Relaxed structures: Ibam SiS2(010) on R3m GeTe(11-20)

5 cells of SiS2(010) on 6 of GeTe(11-20), with [102] along [2-201]; the film is strained by +4.5% and −3.5% in the plane and −1.0% along its normal. The learned potential PET-MAD placed the film on the substrate, for up to three pairs of terminations. DFT then relaxed up to 6 Å on each side of the interface, with the rest of the substrate held and the rest of the film rigid, and the same atoms of each slab alone.

The interface (66 Ge, 80 S, 40 Si and 66 Te atoms), relaxed in r2SCAN+rVV10:
252
Lattice="0.562 12.0039 0 -12.9585 0 0 0 0 53.76" pbc="T T F"
Te -8.854 2.761 6.53
Te -4.534 2.761 6.53
Te -0.215 2.761 6.53
Te -8.573 8.762 6.53
Te -4.253 8.762 6.53
Te 0.066 8.762 6.53
Ge -8.939 0.068 6.799
Ge -4.619 0.068 6.799
Ge -0.3 0.068 6.799
Ge -8.658 6.07 6.799
Ge -4.338 6.07 6.799
Ge -0.019 6.07 6.799
Ge -10.879 2.937 8.41
Ge -6.559 2.937 8.41
Ge -2.24 2.937 8.41
Ge -10.598 8.939 8.41
Ge -6.278 8.939 8.41
Ge -1.959 8.939 8.41
Te -10.875 5.783 8.603
Te -6.555 5.783 8.603
Te -2.236 5.783 8.603
Te -10.594 11.785 8.603
Te -6.274 11.785 8.603
Te -1.955 11.785 8.603
Te -8.817 2.795 10.796
Te -4.497 2.795 10.796
Te -0.178 2.795 10.796
Te -8.536 8.796 10.796
Te -4.216 8.796 10.796
Te 0.103 8.796 10.796
Ge -8.726 0.078 10.875
Ge -4.406 0.078 10.875
Ge -0.087 0.078 10.875
Ge -8.445 6.08 10.875
Ge -4.125 6.08 10.875
Ge 0.194 6.08 10.875
Ge -10.677 2.988 12.86
Ge -6.358 2.988 12.86
Ge -2.038 2.988 12.86
Te -10.825 5.795 12.86
Te -6.506 5.795 12.86
Te -2.186 5.795 12.86
Ge -10.396 8.99 12.86
Ge -6.077 8.99 12.86
Ge -1.757 8.99 12.86
Te -10.544 11.797 12.86
Te -6.225 11.797 12.86
Te -1.905 11.797 12.86
Te -8.806 2.794 14.948
Te -4.487 2.794 14.948
Te -0.167 2.794 14.948
Ge -8.377 5.989 14.948
Ge -4.057 5.989 14.948
Ge 0.262 5.989 14.948
Te -8.525 8.796 14.948
Te -4.206 8.796 14.948
Te 0.114 8.796 14.948
Ge -8.096 11.991 14.948
Ge -3.776 11.991 14.948
Ge 0.543 11.991 14.948
Ge -10.677 2.988 17.037
Ge -6.358 2.988 17.037
Ge -2.038 2.988 17.037
Te -10.825 5.795 17.037
Te -6.506 5.795 17.037
Te -2.186 5.795 17.037
Ge -10.396 8.99 17.037
Ge -6.077 8.99 17.037
Ge -1.757 8.99 17.037
Te -10.544 11.797 17.037
Te -6.225 11.797 17.037
Te -1.905 11.797 17.037
Te -8.806 2.794 19.125
Te -4.487 2.794 19.125
Te -0.167 2.794 19.125
Ge -8.377 5.989 19.125
Ge -4.057 5.989 19.125
Ge 0.262 5.989 19.125
Te -8.525 8.796 19.125
Te -4.206 8.796 19.125
Te 0.114 8.796 19.125
Ge -8.096 11.991 19.125
Ge -3.776 11.991 19.125
Ge 0.543 11.991 19.125
Ge -10.677 2.988 21.213
Ge -6.358 2.988 21.213
Ge -2.038 2.988 21.213
Te -10.825 5.795 21.213
Te -6.506 5.795 21.213
Te -2.186 5.795 21.213
Ge -10.396 8.99 21.213
Ge -6.077 8.99 21.213
Ge -1.757 8.99 21.213
Te -10.544 11.797 21.213
Te -6.225 11.797 21.213
Te -1.905 11.797 21.213
Ge -8.753 0.076 23.184
Ge -4.433 0.073 23.186
Ge -0.115 0.073 23.178
Ge -8.458 6.08 23.186
Ge -4.131 6.083 23.19
Ge 0.179 6.084 23.192
Te -8.849 2.786 23.298
Te -4.534 2.783 23.307
Te -0.222 2.781 23.297
Te -8.547 8.786 23.29
Te -4.206 8.79 23.276
Te 0.1 8.79 23.296
Te -10.921 5.799 25.449
Te -6.552 5.79 25.446
Te -10.597 11.799 25.44
Te -6.32 11.799 25.447
Te -2.001 11.796 25.441
Ge -10.93 2.949 25.548
Te -2.245 5.791 25.464
Ge -6.575 2.945 25.589
Ge -2.28 2.934 25.586
Ge -10.599 8.947 25.612
Ge -6.287 8.945 25.553
Ge -1.961 8.945 25.6
Ge -0.326 0.097 27.239
Ge -8.979 0.133 27.273
Ge -4.667 0.106 27.271
Ge -8.661 6.092 27.25
Ge -4.341 6.116 27.279
Ge -0.03 6.116 27.3
Te -0.278 2.744 27.446
Te -8.951 2.793 27.43
Te -8.515 8.742 27.445
Te -4.264 8.77 27.42
Te -4.597 2.757 27.505
Te 0.076 8.777 27.499
S -10.532 6.61 30.411
S -9.913 10.161 30.415
S -2.534 4.313 30.517
S -7.171 5.394 30.457
S -2.123 7.813 30.538
S -7.916 1.891 30.706
S -0.121 11.694 30.775
S -4.637 0.498 30.885
S -12.191 2.987 30.976
S -5.413 9.183 30.954
Si -10.223 8.389 31.54
Si -8.844 6.061 31.597
Si -7.513 3.709 31.717
Si -2.348 6.059 31.701
Si -11.442 10.774 31.755
Si -6.283 1.326 31.934
Si -0.984 3.756 31.873
Si -3.688 8.375 31.87
Si 0.027 1.284 32.004
Si -4.705 10.845 32.065
S -8.509 7.848 32.683
S -11.899 8.947 32.732
S -9.183 4.381 32.847
S -5.819 3.164 32.888
S -0.655 5.573 32.905
S -4.061 6.548 32.875
S -11.362 0.333 33.058
S -1.583 2.118 33.1
S -3.072 9.994 33.112
S -6.273 11.71 33.198
S -4.282 0.743 35.422
S -8.613 1.789 35.418
S -11.945 3.143 35.422
S -3.317 4.19 35.418
S -6.649 5.544 35.422
S -10.98 6.591 35.418
S -1.353 7.945 35.422
S -5.684 8.992 35.418
S -9.016 10.346 35.422
S -0.389 11.392 35.418
Si -2.615 0.065 36.544
Si -10.278 2.466 36.544
Si -4.982 4.866 36.544
Si 0.314 7.267 36.544
Si -7.349 9.668 36.544
Si -9.094 0.066 36.559
Si -3.798 2.467 36.559
Si -11.461 4.868 36.559
Si -6.165 7.268 36.559
Si -0.869 9.669 36.559
S -10.761 0.744 37.684
S -2.133 1.789 37.683
S -5.465 3.144 37.684
S -9.796 4.19 37.683
S -0.169 5.545 37.684
S -4.5 6.591 37.683
S -7.832 7.946 37.684
S -12.163 8.991 37.683
S -2.536 10.347 37.684
S -6.867 11.392 37.683
S -4.782 0.589 40.116
S -8.114 1.943 40.12
S -12.445 2.99 40.116
S -2.818 4.344 40.12
S -7.149 5.39 40.116
S -10.48 6.744 40.12
S -1.853 7.791 40.116
S -5.185 9.145 40.12
S -9.516 10.192 40.116
S 0.111 11.546 40.12
Si -6.447 1.265 41.242
Si -1.151 3.666 41.242
Si -8.813 6.067 41.242
Si -3.518 8.467 41.242
Si -11.18 10.868 41.242
Si 0.034 1.266 41.257
Si -7.629 3.667 41.257
Si -2.333 6.068 41.257
Si -9.996 8.469 41.257
Si -4.7 10.87 41.257
S -11.26 0.589 42.382
S -1.633 1.944 42.382
S -5.965 2.989 42.382
S -9.296 4.345 42.382
S -0.669 5.39 42.382
S -4 6.746 42.382
S -8.331 7.791 42.382
S -11.663 9.146 42.382
S -3.036 10.192 42.382
S -6.367 11.547 42.382
S -4.268 0.746 44.874
S -8.629 1.785 44.878
S -11.931 3.147 44.874
S -3.333 4.186 44.878
S -6.635 5.547 44.874
S -10.996 6.587 44.878
S -1.339 7.948 44.874
S -5.7 8.988 44.878
S -9.002 10.349 44.874
S -0.404 11.389 44.878
Si -9.099 0.064 46.026
Si -2.619 0.064 46.021
Si -10.281 2.465 46.021
Si -3.803 2.465 46.026
Si -11.466 4.866 46.026
Si -4.986 4.866 46.021
Si -6.17 7.267 46.026
Si 0.31 7.267 46.021
Si -7.352 9.667 46.021
Si -0.874 9.667 46.026
S -10.748 0.746 47.175
S -2.164 1.779 47.186
S -5.452 3.147 47.175
S -9.827 4.18 47.186
S -0.156 5.547 47.175
S -4.531 6.581 47.186
S -7.819 7.948 47.175
S -12.194 8.982 47.186
S -2.523 10.349 47.175
S -6.898 11.383 47.186

The strained slab of Ibam SiS2(010) alone (80 S and 40 Si atoms), relaxed in r2SCAN+rVV10:
120
Lattice="0.562 12.0039 0 -12.9585 0 0 0 0 30.24" pbc="T T F"
S -4.816 0.577 6.844
S -8.105 1.939 6.849
S -12.481 2.976 6.84
S -2.811 4.337 6.845
S -7.196 5.376 6.829
S -10.48 6.743 6.848
S -1.904 7.776 6.829
S -9.559 10.178 6.836
S -5.188 9.149 6.853
S 0.113 11.547 6.853
Si -6.457 1.263 8.001
Si 0.022 1.261 8.006
Si -7.645 3.661 7.999
Si -1.162 3.663 7.998
Si -8.831 6.061 7.995
Si -2.351 6.059 7.995
Si -10.012 8.461 8.001
Si -3.538 8.461 7.995
Si -11.196 10.862 7.999
Si -4.713 10.865 8.008
S -11.284 0.579 9.146
S -5.99 2.989 9.143
S -9.293 4.341 9.146
S -0.696 5.388 9.139
S -4 6.738 9.143
S -8.358 7.781 9.142
S -3.061 10.178 9.145
S -1.625 1.947 9.155
S -11.659 9.143 9.15
S -6.36 11.551 9.157
S -4.29 0.739 11.647
S -8.621 1.786 11.643
S -11.953 3.14 11.647
S -3.325 4.186 11.643
S -6.657 5.54 11.647
S -10.988 6.587 11.643
S -1.361 7.941 11.647
S -5.692 8.988 11.643
S -9.024 10.342 11.647
S -0.397 11.389 11.643
Si -9.102 0.062 12.784
Si -2.623 0.061 12.769
Si -10.286 2.462 12.769
Si -3.806 2.463 12.784
Si -11.469 4.864 12.784
Si -4.99 4.863 12.769
Si -6.173 7.265 12.784
Si 0.306 7.264 12.769
Si -7.357 9.664 12.769
Si -0.877 9.666 12.784
S -10.768 0.74 13.909
S -2.141 1.785 13.908
S -5.473 3.141 13.909
S -9.804 4.186 13.908
S -0.177 5.542 13.909
S -4.508 6.587 13.908
S -7.84 7.942 13.909
S -12.171 8.988 13.908
S -2.544 10.343 13.909
S -6.875 11.389 13.908
S -4.79 0.585 16.341
S -8.121 1.939 16.346
S -12.453 2.986 16.341
S -2.826 4.34 16.346
S -7.157 5.387 16.341
S -10.488 6.741 16.346
S -1.861 7.787 16.341
S -5.192 9.142 16.346
S -9.524 10.188 16.341
S 0.103 11.542 16.346
Si -6.455 1.262 17.468
Si 0.026 1.263 17.482
Si -7.637 3.664 17.482
Si -1.159 3.662 17.468
Si -8.821 6.063 17.468
Si -2.341 6.064 17.482
Si -10.004 8.465 17.482
Si -3.526 8.464 17.468
Si -11.188 10.865 17.468
Si -4.708 10.866 17.482
S -11.268 0.585 18.607
S -1.641 1.94 18.607
S -5.972 2.986 18.607
S -9.304 4.341 18.607
S -0.677 5.387 18.607
S -4.008 6.742 18.607
S -8.339 7.787 18.607
S -11.671 9.143 18.607
S -3.043 10.188 18.607
S -6.375 11.543 18.607
S -4.276 0.742 21.1
S -8.637 1.782 21.103
S -11.938 3.143 21.1
S -3.341 4.183 21.103
S -6.643 5.544 21.1
S -11.004 6.583 21.103
S -1.347 7.945 21.1
S -5.708 8.984 21.103
S -9.01 10.345 21.1
S -0.412 11.385 21.103
Si -2.627 0.061 22.246
Si -10.289 2.461 22.246
Si -4.994 4.862 22.246
Si 0.302 7.263 22.246
Si -7.36 9.664 22.246
Si -9.107 0.061 22.251
Si -3.811 2.461 22.251
Si -11.474 4.862 22.251
Si -6.178 7.263 22.251
Si -0.882 9.664 22.251
S -10.756 0.742 23.4
S -2.172 1.776 23.411
S -5.46 3.143 23.4
S -9.835 4.177 23.411
S -0.164 5.544 23.4
S -4.539 6.577 23.411
S -7.827 7.944 23.4
S -12.202 8.978 23.411
S -2.531 10.345 23.4
S -6.906 11.379 23.411
